Relaxed structures from a DFT study of the hcp Ru(0001) / 2.4 O atoms per nm² / CsCl-type NiAl(110) junction

They can include metastable forms and reference structures, such as a clean host or a free molecule. Learned potentials proposed many of the starting structures, and made any amorphous part.

The stack (34 Al, 34 Ni, 2 O and 64 Ru atoms), relaxed in r2SCAN under constraints:
134
Lattice="7.0849 0 0 2.4468 11.5407 0 0 0 32" pbc="T T F"
Ru 3.029 0.592 6.5
Ru 0.493 1.479 6.5
Ru 5.041 2.367 6.5
Ru 2.504 3.255 6.5
Ru 7.052 4.143 6.5
Ru 4.515 5.03 6.5
Ru 1.979 5.918 6.5
Ru 6.527 6.806 6.5
Ru 3.99 7.694 6.5
Ru 8.538 8.581 6.5
Ru 6.001 9.469 6.5
Ru 3.465 10.357 6.5
Ru 8.013 11.245 6.5
Ru 0.003 0 8.635
Ru 4.551 0.888 8.635
Ru 2.014 1.776 8.635
Ru 6.562 2.663 8.635
Ru 4.026 3.551 8.635
Ru 1.489 4.439 8.635
Ru 6.037 5.327 8.635
Ru 3.5 6.214 8.635
Ru 8.048 7.102 8.635
Ru 5.512 7.99 8.635
Ru 2.975 8.878 8.635
Ru 7.523 9.765 8.635
Ru 4.986 10.653 8.635
Ru 3.032 0.587 10.765
Ru 0.486 1.48 10.766
Ru 5.045 2.367 10.757
Ru 2.495 3.262 10.763
Ru 7.047 4.147 10.774
Ru 4.518 5.041 10.771
Ru 1.968 5.921 10.774
Ru 6.523 6.801 10.778
Ru 3.982 7.699 10.786
Ru 8.535 8.577 10.786
Ru 6.001 9.468 10.773
Ru 3.468 10.359 10.77
Ru 8.014 11.243 10.774
Ru 4.572 0.867 12.888
Ru 2.005 1.77 12.875
Ru 6.574 2.693 12.917
Ru 4.044 3.557 12.858
Ru 1.448 4.437 12.915
Ru 6.051 5.301 12.935
Ru 3.488 6.232 12.904
Ru 5.49 8 12.904
Ru 2.965 8.881 12.937
Ru 7.522 9.776 12.913
Ru 5 10.649 12.929
Ru 9.522 11.53 12.897
Ru 8.027 7.096 12.958
Ru 2.509 3.224 14.92
Ru 3.078 0.627 14.985
Ru 0.544 1.442 14.983
Ru 4.988 2.374 14.962
Ru 4.447 5.009 14.951
Ru 2 5.942 14.991
Ru 6.439 6.833 15.023
Ru 3.97 7.667 15.02
Ru 8.529 8.598 15.044
Ru 6.02 9.425 15.029
Ru 3.467 10.411 15.01
Ru 8.044 11.264 15.044
Al 6.47 2.362 16.996
Ni 3.915 3.496 17.025
Al 1.511 4.144 16.969
Ni 4.629 0.884 17.129
Ni 2.12 1.764 17.077
Al 2.96 8.985 17.135
Al 5.193 10.738 17.128
Ni 0.233 0.004 17.2
Al 5.43 5.54 17.173
Al 7.73 7.375 17.174
Ni 5.395 8.111 17.219
Ni 7.629 9.881 17.206
O 1.7 5.896 17.291
O 6.797 4.138 17.369
Al 4.124 2.332 19.094
Al 1.86 5.748 19.144
Al 1.676 0.749 19.19
Al 6.53 4.033 19.226
Al 4.121 7.338 19.151
Al 6.475 8.993 19.21
Ni 4.108 9.808 19.166
Al 8.812 10.656 19.198
Ni 6.444 1.519 19.274
Ni 1.885 3.231 19.274
Ni 4.188 4.851 19.284
Ni 6.42 6.585 19.294
Ni 1.756 8.252 19.273
Ni 6.461 11.388 19.252
Ni 7.715 4.885 21.139
Al 5.252 0.719 21.226
Ni 2.93 1.551 21.199
Al 0.587 2.394 21.202
Ni 5.304 3.168 21.188
Al 2.969 4.032 21.237
Al 5.323 5.671 21.241
Ni 2.974 6.52 21.183
Al 7.682 7.338 21.227
Ni 5.307 8.15 21.244
Al 2.973 8.996 21.227
Ni 7.69 9.797 21.237
Al 5.315 10.62 21.218
Ni 2.967 11.459 21.215
Al 1.735 0.731 23.227
Ni 6.464 1.556 23.227
Al 4.109 2.38 23.227
Ni 1.753 3.204 23.227
Al 6.483 4.029 23.227
Ni 4.127 4.853 23.227
Al 1.771 5.677 23.227
Ni 6.501 6.502 23.227
Al 4.145 7.326 23.227
Ni 1.79 8.15 23.227
Al 6.519 8.975 23.227
Ni 4.164 9.799 23.227
Al 8.893 10.623 23.227
Ni 6.537 11.448 23.227
Al 5.277 0.731 25.244
Ni 2.922 1.556 25.244
Al 0.566 2.38 25.244
Ni 5.296 3.204 25.244
Al 2.94 4.029 25.244
Ni 7.669 4.853 25.244
Al 5.314 5.677 25.244
Ni 2.958 6.502 25.244
Al 7.688 7.326 25.244
Ni 5.332 8.15 25.244
Al 2.977 8.975 25.244
Ni 7.706 9.799 25.244
Al 5.35 10.623 25.244
Ni 2.995 11.448 25.244

The stack (33 Al, 33 Ni, 2 O and 65 Ru atoms), relaxed in r2SCAN under constraints:
133
Lattice="7.0849 0 0 2.4468 11.5407 0 0 0 32" pbc="T T F"
Ru 3.029 0.592 6.5
Ru 0.493 1.479 6.5
Ru 5.041 2.367 6.5
Ru 2.504 3.255 6.5
Ru 7.052 4.143 6.5
Ru 4.515 5.03 6.5
Ru 1.979 5.918 6.5
Ru 6.527 6.806 6.5
Ru 3.99 7.694 6.5
Ru 8.538 8.581 6.5
Ru 6.001 9.469 6.5
Ru 3.465 10.357 6.5
Ru 8.013 11.245 6.5
Ru 0.003 0 8.635
Ru 4.551 0.888 8.635
Ru 2.014 1.776 8.635
Ru 6.562 2.663 8.635
Ru 4.026 3.551 8.635
Ru 1.489 4.439 8.635
Ru 6.037 5.327 8.635
Ru 3.5 6.214 8.635
Ru 8.048 7.102 8.635
Ru 5.512 7.99 8.635
Ru 2.975 8.878 8.635
Ru 7.523 9.765 8.635
Ru 4.986 10.653 8.635
Ru 3.033 0.587 10.773
Ru 0.477 1.479 10.776
Ru 5.041 2.367 10.77
Ru 2.491 3.265 10.782
Ru 7.046 4.144 10.778
Ru 4.507 5.035 10.779
Ru 1.97 5.92 10.781
Ru 6.523 6.807 10.782
Ru 3.985 7.696 10.777
Ru 8.539 8.58 10.776
Ru 6.003 9.467 10.772
Ru 3.465 10.355 10.767
Ru 8.004 11.245 10.765
Ru 4.558 0.889 12.927
Ru 1.997 1.762 12.88
Ru 6.549 2.67 12.937
Ru 4.01 3.535 12.911
Ru 1.465 4.445 12.938
Ru 6.023 5.33 12.918
Ru 3.484 6.232 12.932
Ru 8.038 7.111 12.937
Ru 5.492 7.984 12.912
Ru 2.984 8.867 12.916
Ru 7.527 9.777 12.917
Ru 4.985 10.64 12.908
Ru 9.52 11.525 12.902
Ru 3.038 0.628 14.968
Ru 0.485 1.443 14.973
Ru 4.987 2.346 15.009
Ru 2.494 3.202 14.998
Ru 7.007 4.145 15.008
Ru 4.461 5.018 14.972
Ru 1.968 5.91 15.008
Ru 6.49 6.831 15.029
Ru 8.58 8.616 15.02
Ru 6.041 9.458 14.998
Ru 3.478 10.372 15.014
Ru 8.028 11.265 15.025
Ru 4.005 7.695 15.059
Al 3.131 4.377 17.145
Al 5.585 5.622 17.138
Al 8.031 7.364 17.139
Ni 3.078 9.033 17.114
Ni 7.754 9.854 17.135
Al 5.326 10.714 17.099
Ni 0.523 0.105 17.152
Ni 2.903 1.806 17.177
Al 0.607 2.598 17.18
O 6.741 4.151 17.249
Ni 5.618 8.149 17.154
O 1.922 5.795 17.251
Al 4.309 2.486 19.033
Al 4.172 7.468 18.975
Ni 4.187 0.053 19.056
Al 1.843 0.828 19.121
Al 6.632 4.125 19.118
Al 1.893 5.793 19.113
Al 6.599 9.123 19.143
Ni 4.238 9.914 19.144
Al 8.969 10.722 19.059
Ni 6.63 1.628 19.235
Ni 1.989 3.266 19.222
Ni 4.292 4.983 19.248
Ni 6.539 6.68 19.211
Ni 1.831 8.296 19.234
Ni 0.659 0.004 21.146
Al 5.386 0.816 21.131
Ni 3.067 1.654 21.139
Ni 5.434 3.288 21.11
Ni 7.804 4.957 21.08
Ni 3.094 6.624 21.1
Ni 5.416 8.267 21.14
Al 5.47 10.738 21.117
Al 0.713 2.48 21.162
Al 3.083 4.133 21.177
Al 5.445 5.795 21.182
Al 7.789 7.435 21.169
Al 3.087 9.09 21.153
Ni 7.825 9.907 21.154
Ni 4.212 0.008 23.155
Al 1.857 0.833 23.155
Ni 6.586 1.657 23.155
Al 4.23 2.481 23.155
Ni 1.875 3.306 23.155
Al 6.604 4.13 23.155
Ni 4.249 4.954 23.155
Al 1.893 5.779 23.155
Ni 6.622 6.603 23.155
Al 4.267 7.427 23.155
Ni 1.911 8.252 23.155
Al 6.641 9.076 23.155
Ni 4.285 9.9 23.155
Al 9.014 10.725 23.155
Ni 0.67 0.008 25.172
Al 5.399 0.833 25.172
Ni 3.043 1.657 25.172
Al 0.688 2.481 25.172
Ni 5.417 3.306 25.172
Al 3.062 4.13 25.172
Ni 7.791 4.954 25.172
Al 5.436 5.779 25.172
Ni 3.08 6.603 25.172
Al 7.809 7.427 25.172
Ni 5.454 8.252 25.172
Al 3.098 9.076 25.172
Ni 7.828 9.9 25.172
Al 5.472 10.725 25.172

One of the parted halves (6 Al, 6 Ni, 2 O and 65 Ru atoms), relaxed in r2SCAN with the first 26 atoms held:
79
Lattice="7.0849 0 0 2.4468 11.5407 0 0 0 32" pbc="T T F"
Ru 3.029 0.592 6.5
Ru 0.493 1.479 6.5
Ru 5.041 2.367 6.5
Ru 2.504 3.255 6.5
Ru 7.052 4.143 6.5
Ru 4.515 5.03 6.5
Ru 1.979 5.918 6.5
Ru 6.527 6.806 6.5
Ru 3.99 7.694 6.5
Ru 8.538 8.581 6.5
Ru 6.001 9.469 6.5
Ru 3.465 10.357 6.5
Ru 8.013 11.245 6.5
Ru 0.003 0 8.635
Ru 4.551 0.888 8.635
Ru 2.014 1.776 8.635
Ru 6.562 2.663 8.635
Ru 4.026 3.551 8.635
Ru 1.489 4.439 8.635
Ru 6.037 5.327 8.635
Ru 3.5 6.214 8.635
Ru 8.048 7.102 8.635
Ru 5.512 7.99 8.635
Ru 2.975 8.878 8.635
Ru 7.523 9.765 8.635
Ru 4.986 10.653 8.635
Ru 3.032 0.593 10.759
Ru 0.492 1.48 10.769
Ru 5.04 2.37 10.773
Ru 2.5 3.26 10.769
Ru 7.05 4.149 10.774
Ru 4.508 5.031 10.776
Ru 1.976 5.925 10.783
Ru 6.523 6.806 10.773
Ru 3.985 7.694 10.784
Ru 8.537 8.578 10.77
Ru 6.001 9.469 10.764
Ru 3.465 10.358 10.759
Ru 8.013 11.246 10.768
Ru 7.083 0.002 12.887
Ru 4.559 0.876 12.898
Ru 2.011 1.777 12.897
Ru 6.566 2.67 12.918
Ru 4.019 3.553 12.912
Ru 1.475 4.437 12.942
Ru 6.025 5.332 12.911
Ru 3.499 6.209 12.937
Ru 5.508 7.99 12.908
Ru 2.969 8.875 12.934
Ru 7.52 9.774 12.897
Ru 4.998 10.65 12.918
Ru 8.021 7.101 12.952
Ru 3.031 0.622 14.996
Ru 0.505 1.466 14.998
Ru 5.054 2.369 14.989
Ru 2.489 3.236 15.009
Ru 7.038 4.169 15.029
Ru 4.518 4.991 15.039
Ru 1.938 5.932 14.996
Ru 3.983 7.706 15.029
Ru 8.532 8.591 15.017
Ru 6.012 9.463 15.007
Ru 3.472 10.386 14.976
Ru 8.019 11.234 15.012
Ru 6.472 6.774 15.06
Ni 4.606 0.88 17.016
Ni 4.047 3.398 16.993
Ni 9.498 11.489 17.004
Ni 2.046 1.666 17.071
Al 3.727 6.226 17.148
Ni 5.349 8.2 17.101
Al 2.967 9.09 17.138
Ni 7.564 9.8 17.069
Al 6.519 2.416 17.212
Al 1.645 4.275 17.21
Al 7.777 7.31 17.166
Al 5.157 10.758 17.169
O 1.921 6.007 17.741
O 0.785 3.072 18.145

One of the parted halves (6 Al, 7 Ni, 2 O and 65 Ru atoms), relaxed in r2SCAN with the first 26 atoms held:
80
Lattice="7.0849 0 0 2.4468 11.5407 0 0 0 32" pbc="T T F"
Ru 3.029 0.592 6.5
Ru 0.493 1.479 6.5
Ru 5.041 2.367 6.5
Ru 2.504 3.255 6.5
Ru 7.052 4.143 6.5
Ru 4.515 5.03 6.5
Ru 1.979 5.918 6.5
Ru 6.527 6.806 6.5
Ru 3.99 7.694 6.5
Ru 8.538 8.581 6.5
Ru 6.001 9.469 6.5
Ru 3.465 10.357 6.5
Ru 8.013 11.245 6.5
Ru 0.003 0 8.635
Ru 4.551 0.888 8.635
Ru 2.014 1.776 8.635
Ru 6.562 2.663 8.635
Ru 4.026 3.551 8.635
Ru 1.489 4.439 8.635
Ru 6.037 5.327 8.635
Ru 3.5 6.214 8.635
Ru 8.048 7.102 8.635
Ru 5.512 7.99 8.635
Ru 2.975 8.878 8.635
Ru 7.523 9.765 8.635
Ru 4.986 10.653 8.635
Ru 3.03 0.595 10.761
Ru 0.491 1.481 10.77
Ru 5.04 2.372 10.769
Ru 2.498 3.255 10.768
Ru 7.048 4.148 10.777
Ru 4.512 5.028 10.771
Ru 1.973 5.925 10.776
Ru 6.525 6.801 10.773
Ru 3.99 7.698 10.776
Ru 8.54 8.581 10.766
Ru 6.003 9.468 10.768
Ru 3.466 10.357 10.762
Ru 8.014 11.245 10.77
Ru 4.564 0.879 12.902
Ru 2.009 1.777 12.906
Ru 6.56 2.662 12.928
Ru 4.013 3.55 12.917
Ru 1.48 4.446 12.928
Ru 6.014 5.326 12.948
Ru 3.499 6.218 12.897
Ru 8.036 7.099 12.941
Ru 5.513 7.995 12.9
Ru 2.979 8.872 12.934
Ru 7.527 9.775 12.903
Ru 5.002 10.646 12.925
Ru 2.449 11.538 12.896
Ru 3.046 0.602 14.976
Ru 0.496 1.46 15.013
Ru 5.039 2.364 14.997
Ru 2.459 3.256 15.024
Ru 7.055 4.153 15.005
Ru 4.459 5.01 15.026
Ru 1.986 5.932 14.995
Ru 4.011 7.683 15.011
Ru 8.544 8.585 15.017
Ru 6.022 9.457 15.021
Ru 3.475 10.378 14.984
Ru 8.029 11.241 15.027
Ru 6.521 6.784 15.055
Ni 4.566 0.85 17.023
Ni 2.058 1.689 17.016
Ni 3.89 3.385 17.009
Ni 2.482 11.482 17.043
Ni 3.441 6.37 17.101
Ni 5.481 8.029 17.089
Al 3.045 8.971 17.125
Ni 7.593 9.799 17.062
Al 6.482 2.385 17.189
Al 5.691 5.389 17.183
Al 7.863 7.328 17.238
Al 5.153 10.718 17.169
Al 1.616 4.406 17.338
O 6.919 4.091 17.737
O 1.723 6.044 18.054

One of the parted halves (28 Al and 27 Ni atoms), relaxed in r2SCAN with the first 28 atoms held:
55
Lattice="7.0849 0 0 2.4468 11.5407 0 0 0 32" pbc="T T F"
Al 1.71 0.747 23.258
Ni 6.44 1.571 23.258
Al 4.084 2.396 23.258
Ni 1.729 3.22 23.258
Al 6.458 4.044 23.258
Ni 4.103 4.869 23.258
Al 1.747 5.693 23.258
Ni 6.476 6.517 23.258
Al 4.121 7.342 23.258
Ni 1.765 8.166 23.258
Al 6.495 8.99 23.258
Ni 4.139 9.815 23.258
Al 8.868 10.639 23.258
Ni 6.513 11.464 23.258
Al 5.253 0.747 25.275
Ni 2.897 1.571 25.275
Al 0.542 2.396 25.275
Ni 5.271 3.22 25.275
Al 2.916 4.044 25.275
Ni 7.645 4.869 25.275
Al 5.289 5.693 25.275
Ni 2.934 6.517 25.275
Al 7.663 7.342 25.275
Ni 5.308 8.166 25.275
Al 2.952 8.99 25.275
Ni 7.681 9.815 25.275
Al 5.326 10.639 25.275
Ni 2.97 11.464 25.275
Al 1.686 0.744 19.154
Al 4.039 2.379 19.212
Al 6.472 4.078 19.2
Al 1.732 5.66 19.2
Al 4.165 7.358 19.212
Al 6.518 8.994 19.154
Al 8.868 10.64 19.165
Ni 6.391 1.618 19.339
Ni 1.813 8.121 19.338
Ni 4.146 9.828 19.342
Ni 6.506 11.451 19.342
Ni 1.669 3.173 19.367
Ni 6.536 6.565 19.367
Al 5.244 0.736 21.246
Al 2.943 4.067 21.167
Al 5.262 5.671 21.167
Al 2.961 9.002 21.245
Al 5.326 10.639 21.243
Ni 2.886 1.578 21.287
Al 0.529 2.39 21.265
Ni 5.273 3.21 21.283
Ni 7.645 4.869 21.291
Ni 2.931 6.528 21.284
Al 7.676 7.349 21.264
Ni 5.318 8.159 21.287
Ni 7.691 9.804 21.268
Ni 2.961 11.475 21.268

One of the parted halves (6 Al, 6 Ni, 2 O and 65 Ru atoms), relaxed in r2SCAN with the first 26 atoms held:
79
Lattice="7.0849 0 0 2.4468 11.5407 0 0 0 32" pbc="T T F"
Ru 3.029 0.592 6.5
Ru 0.493 1.479 6.5
Ru 5.041 2.367 6.5
Ru 2.504 3.255 6.5
Ru 7.052 4.143 6.5
Ru 4.515 5.03 6.5
Ru 1.979 5.918 6.5
Ru 6.527 6.806 6.5
Ru 3.99 7.694 6.5
Ru 8.538 8.581 6.5
Ru 6.001 9.469 6.5
Ru 3.465 10.357 6.5
Ru 8.013 11.245 6.5
Ru 0.003 0 8.635
Ru 4.551 0.888 8.635
Ru 2.014 1.776 8.635
Ru 6.562 2.663 8.635
Ru 4.026 3.551 8.635
Ru 1.489 4.439 8.635
Ru 6.037 5.327 8.635
Ru 3.5 6.214 8.635
Ru 8.048 7.102 8.635
Ru 5.512 7.99 8.635
Ru 2.975 8.878 8.635
Ru 7.523 9.765 8.635
Ru 4.986 10.653 8.635
Ru 3.031 0.594 10.759
Ru 0.49 1.48 10.769
Ru 5.045 2.367 10.767
Ru 2.492 3.261 10.767
Ru 7.053 4.149 10.772
Ru 4.508 5.032 10.778
Ru 1.971 5.923 10.781
Ru 6.523 6.807 10.778
Ru 3.984 7.695 10.786
Ru 8.538 8.577 10.775
Ru 6.001 9.47 10.765
Ru 3.463 10.356 10.761
Ru 8.014 11.243 10.768
Ru 7.083 0 12.892
Ru 4.561 0.877 12.889
Ru 2.011 1.78 12.899
Ru 6.573 2.674 12.926
Ru 4.008 3.532 12.886
Ru 6.027 5.327 12.918
Ru 3.477 6.218 12.93
Ru 5.5 7.995 12.911
Ru 2.97 8.869 12.939
Ru 7.525 9.771 12.899
Ru 4.997 10.655 12.913
Ru 1.481 4.446 12.961
Ru 8.028 7.096 12.954
Ru 3.038 0.629 14.992
Ru 0.512 1.464 15.005
Ru 5.057 2.364 14.979
Ru 2.499 3.246 15.032
Ru 7.027 4.161 15.028
Ru 4.491 4.994 14.96
Ru 1.955 5.943 15.036
Ru 6.455 6.793 15.04
Ru 3.987 7.68 15.047
Ru 8.531 8.576 15.035
Ru 6.015 9.484 14.993
Ru 3.47 10.386 14.976
Ru 8.021 11.245 15.008
Ni 4.638 0.911 17.011
Ni 4.242 3.546 16.995
Ni 2.438 11.477 17.007
Ni 2.088 1.692 17.072
Ni 5.441 8.321 17.099
Al 3.001 9.019 17.117
Ni 7.595 9.828 17.061
Al 6.574 2.436 17.235
Al 4.784 6.056 17.161
Al 7.678 7.312 17.218
Al 5.159 10.799 17.169
Al 1.87 4.327 17.348
O 1.555 5.976 17.77
O 0.922 3.033 18.092

One of the parted halves (28 Al and 28 Ni atoms), relaxed in r2SCAN with the first 28 atoms held:
56
Lattice="7.0849 0 0 2.4468 11.5407 0 0 0 32" pbc="T T F"
Al 1.71 0.747 23.258
Ni 6.44 1.571 23.258
Al 4.084 2.396 23.258
Ni 1.729 3.22 23.258
Al 6.458 4.044 23.258
Ni 4.103 4.869 23.258
Al 1.747 5.693 23.258
Ni 6.476 6.517 23.258
Al 4.121 7.342 23.258
Ni 1.765 8.166 23.258
Al 6.495 8.99 23.258
Ni 4.139 9.815 23.258
Al 8.868 10.639 23.258
Ni 6.513 11.464 23.258
Al 5.253 0.747 25.275
Ni 2.897 1.571 25.275
Al 0.542 2.396 25.275
Ni 5.271 3.22 25.275
Al 2.916 4.044 25.275
Ni 7.645 4.869 25.275
Al 5.289 5.693 25.275
Ni 2.934 6.517 25.275
Al 7.663 7.342 25.275
Ni 5.308 8.166 25.275
Al 2.952 8.99 25.275
Ni 7.681 9.815 25.275
Al 5.326 10.639 25.275
Ni 2.97 11.464 25.275
Al 1.711 0.745 19.162
Al 4.085 2.394 19.161
Al 6.459 4.043 19.161
Al 1.748 5.692 19.161
Al 4.122 7.34 19.161
Al 6.496 8.989 19.161
Al 8.869 10.637 19.161
Ni 6.44 1.569 19.342
Ni 1.73 3.218 19.342
Ni 4.104 4.867 19.342
Ni 6.478 6.515 19.341
Ni 1.767 8.165 19.342
Ni 4.141 9.813 19.343
Ni 6.514 11.462 19.342
Al 5.253 0.746 21.241
Al 0.542 2.395 21.24
Al 2.916 4.044 21.241
Al 5.29 5.692 21.241
Al 7.664 7.341 21.24
Al 2.953 8.99 21.241
Al 5.327 10.639 21.241
Ni 2.898 1.571 21.274
Ni 5.272 3.22 21.274
Ni 7.645 4.868 21.273
Ni 2.935 6.517 21.273
Ni 5.309 8.165 21.273
Ni 7.682 9.814 21.273
Ni 2.97 11.463 21.273

One of the parted halves (7 Al, 6 Ni, 2 O and 65 Ru atoms), relaxed in r2SCAN with the first 26 atoms held:
80
Lattice="7.0849 0 0 2.4468 11.5407 0 0 0 32" pbc="T T F"
Ru 3.029 0.592 6.5
Ru 0.493 1.479 6.5
Ru 5.041 2.367 6.5
Ru 2.504 3.255 6.5
Ru 7.052 4.143 6.5
Ru 4.515 5.03 6.5
Ru 1.979 5.918 6.5
Ru 6.527 6.806 6.5
Ru 3.99 7.694 6.5
Ru 8.538 8.581 6.5
Ru 6.001 9.469 6.5
Ru 3.465 10.357 6.5
Ru 8.013 11.245 6.5
Ru 0.003 0 8.635
Ru 4.551 0.888 8.635
Ru 2.014 1.776 8.635
Ru 6.562 2.663 8.635
Ru 4.026 3.551 8.635
Ru 1.489 4.439 8.635
Ru 6.037 5.327 8.635
Ru 3.5 6.214 8.635
Ru 8.048 7.102 8.635
Ru 5.512 7.99 8.635
Ru 2.975 8.878 8.635
Ru 7.523 9.765 8.635
Ru 4.986 10.653 8.635
Ru 3.03 0.593 10.761
Ru 0.493 1.478 10.769
Ru 5.038 2.368 10.767
Ru 2.501 3.253 10.77
Ru 7.048 4.147 10.768
Ru 4.509 5.029 10.773
Ru 1.975 5.929 10.775
Ru 6.521 6.805 10.774
Ru 3.987 7.698 10.779
Ru 8.539 8.584 10.773
Ru 6.002 9.468 10.768
Ru 3.466 10.36 10.763
Ru 8.013 11.243 10.772
Ru 0 0 12.892
Ru 4.563 0.878 12.906
Ru 2.009 1.778 12.907
Ru 6.558 2.66 12.908
Ru 4.019 3.546 12.904
Ru 1.485 4.443 12.903
Ru 6.021 5.327 12.927
Ru 3.492 6.22 12.922
Ru 8.033 7.106 12.932
Ru 5.504 7.992 12.912
Ru 2.972 8.88 12.931
Ru 7.52 9.768 12.914
Ru 5.002 10.643 12.929
Ru 3.047 0.605 14.975
Ru 0.497 1.477 15.014
Ru 5.042 2.372 15.004
Ru 2.472 3.261 15.018
Ru 7.061 4.142 14.974
Ru 4.476 4.999 15.031
Ru 1.946 5.913 14.98
Ru 3.981 7.705 15.028
Ru 8.539 8.583 15.026
Ru 6.011 9.44 15.047
Ru 3.473 10.392 14.983
Ru 8.031 11.241 15.029
Ru 6.503 6.774 15.067
Ni 0.037 0 17.044
Ni 4.589 0.861 17.023
Ni 2.102 1.695 17.015
Ni 3.935 3.435 17.043
Al 2.993 9.117 17.138
Ni 7.592 9.84 17.081
Al 6.494 2.409 17.222
Al 5.897 5.242 17.167
Al 3.555 6.31 17.185
Al 7.812 7.375 17.218
Ni 5.396 7.977 17.152
Al 5.173 10.732 17.176
Al 1.614 4.28 17.322
O 1.874 6.041 17.859
O 7.014 4.022 17.978

One of the parted halves (27 Al and 28 Ni atoms), relaxed in r2SCAN with the first 28 atoms held:
55
Lattice="7.0849 0 0 2.4468 11.5407 0 0 0 32" pbc="T T F"
Al 1.71 0.747 23.258
Ni 6.44 1.571 23.258
Al 4.084 2.396 23.258
Ni 1.729 3.22 23.258
Al 6.458 4.044 23.258
Ni 4.103 4.869 23.258
Al 1.747 5.693 23.258
Ni 6.476 6.517 23.258
Al 4.121 7.342 23.258
Ni 1.765 8.166 23.258
Al 6.495 8.99 23.258
Ni 4.139 9.815 23.258
Al 8.868 10.639 23.258
Ni 6.513 11.464 23.258
Al 5.253 0.747 25.275
Ni 2.897 1.571 25.275
Al 0.542 2.396 25.275
Ni 5.271 3.22 25.275
Al 2.916 4.044 25.275
Ni 7.645 4.869 25.275
Al 5.289 5.693 25.275
Ni 2.934 6.517 25.275
Al 7.663 7.342 25.275
Ni 5.308 8.166 25.275
Al 2.952 8.99 25.275
Ni 7.681 9.815 25.275
Al 5.326 10.639 25.275
Ni 2.97 11.464 25.275
Al 1.708 0.754 19.163
Al 4.086 2.39 19.162
Al 6.447 4.051 19.187
Al 1.732 5.68 19.181
Al 6.508 9.005 19.181
Al 8.878 10.634 19.187
Ni 6.439 1.572 19.354
Ni 1.72 3.214 19.352
Ni 4.036 4.792 19.363
Ni 6.566 6.542 19.367
Ni 8.758 8.142 19.367
Ni 4.205 9.893 19.362
Ni 6.521 11.471 19.352
Al 5.257 0.748 21.25
Al 0.537 2.395 21.249
Al 5.275 5.708 21.201
Ni 2.943 6.524 21.237
Ni 5.297 8.161 21.237
Al 2.966 8.976 21.2
Ni 2.897 1.572 21.277
Ni 5.268 3.22 21.287
Al 2.904 4.042 21.263
Ni 7.638 4.863 21.297
Al 7.663 7.342 21.278
Ni 7.687 9.821 21.297
Al 5.336 10.642 21.263
Ni 2.974 11.464 21.288

One of the parted halves (6 Al, 6 Ni, 1 O and 65 Ru atoms), relaxed in r2SCAN with the first 26 atoms held:
78
Lattice="7.0849 0 0 2.4468 11.5407 0 0 0 32" pbc="T T F"
Ru 3.029 0.592 6.5
Ru 0.493 1.479 6.5
Ru 5.041 2.367 6.5
Ru 2.504 3.255 6.5
Ru 7.052 4.143 6.5
Ru 4.515 5.03 6.5
Ru 1.979 5.918 6.5
Ru 6.527 6.806 6.5
Ru 3.99 7.694 6.5
Ru 8.538 8.581 6.5
Ru 6.001 9.469 6.5
Ru 3.465 10.357 6.5
Ru 8.013 11.245 6.5
Ru 0.003 0 8.635
Ru 4.551 0.888 8.635
Ru 2.014 1.776 8.635
Ru 6.562 2.663 8.635
Ru 4.026 3.551 8.635
Ru 1.489 4.439 8.635
Ru 6.037 5.327 8.635
Ru 3.5 6.214 8.635
Ru 8.048 7.102 8.635
Ru 5.512 7.99 8.635
Ru 2.975 8.878 8.635
Ru 7.523 9.765 8.635
Ru 4.986 10.653 8.635
Ru 3.031 0.593 10.757
Ru 0.493 1.481 10.763
Ru 5.041 2.375 10.763
Ru 2.502 3.262 10.771
Ru 7.05 4.151 10.774
Ru 4.513 5.03 10.775
Ru 1.973 5.925 10.778
Ru 6.52 6.802 10.782
Ru 3.987 7.698 10.785
Ru 8.537 8.578 10.773
Ru 6 9.468 10.768
Ru 3.465 10.353 10.759
Ru 8.012 11.243 10.77
Ru 4.559 0.884 12.903
Ru 2.014 1.782 12.894
Ru 6.564 2.651 12.902
Ru 4.029 3.559 12.916
Ru 1.483 4.455 12.931
Ru 6.019 5.322 12.945
Ru 3.493 6.216 12.909
Ru 8.031 7.094 12.941
Ru 5.493 7.997 12.915
Ru 2.974 8.863 12.945
Ru 7.525 9.773 12.907
Ru 4.996 10.658 12.917
Ru 2.45 11.537 12.89
Ru 3.034 0.623 14.992
Ru 0.515 1.451 14.987
Ru 5.036 2.349 14.98
Ru 2.515 3.256 15.012
Ru 7.057 4.114 15.019
Ru 4.463 5.022 15.044
Ru 1.987 5.955 15.022
Ru 6.457 6.809 15.049
Ru 8.519 8.573 15.025
Ru 6.021 9.493 14.998
Ru 3.469 10.382 14.978
Ru 8.03 11.244 15.014
Ru 3.969 7.668 15.051
Ni 4.572 0.838 17.012
Ni 2.003 1.82 17.044
Ni 5.41 8.309 17.027
Ni 2.471 11.516 17.03
Ni 4.107 3.391 17.05
Al 1.596 4.393 17.143
Al 6.009 5.205 17.11
Al 2.938 9.045 17.12
Ni 7.561 9.82 17.068
Al 6.525 2.395 17.153
Al 7.733 7.308 17.193
Al 5.073 10.816 17.183
O 7.622 5.661 18.022
